Relaxed structures from a DFT study of the gas-phase oxidative addition Ir(acac)(CO)2 + SiH2Cl2 → Ir(SiH2Cl)(acac)Cl(CO)2; acac: acetylacetonate

They can include metastable forms and fragments. Learned potentials proposed many of the starting structures.

A free molecule (7 C, 2 Cl, 9 H, 1 Ir, 4 O and 1 Si atoms, singlet), relaxed in ωB97X-D3(BJ):
24
pbc="F F F"
Ir 0.019 -0.179 -1.456
C 1.512 -2.395 2.086
H 1.564 -2.141 3.152
H 0.884 -3.292 1.961
H 2.515 -2.639 1.705
C 0.914 -1.288 1.253
O 1.056 -1.417 0.004
C 0.252 -0.222 1.908
H 0.213 -0.261 2.996
C -0.322 0.894 1.303
C -0.941 1.972 2.153
H -0.503 2.945 1.881
H -0.803 1.79 3.226
H -2.017 2.021 1.923
O -0.394 1.146 0.043
C 0.235 -1.385 -2.881
O 0.336 -2.126 -3.734
C 1.532 0.867 -1.925
O 2.426 1.511 -2.193
Cl -1.97 -1.269 -0.874
Si -1.462 1.044 -2.804
H -2.222 0.181 -3.736
H -2.362 1.849 -1.956
Cl -0.46 2.395 -4.034
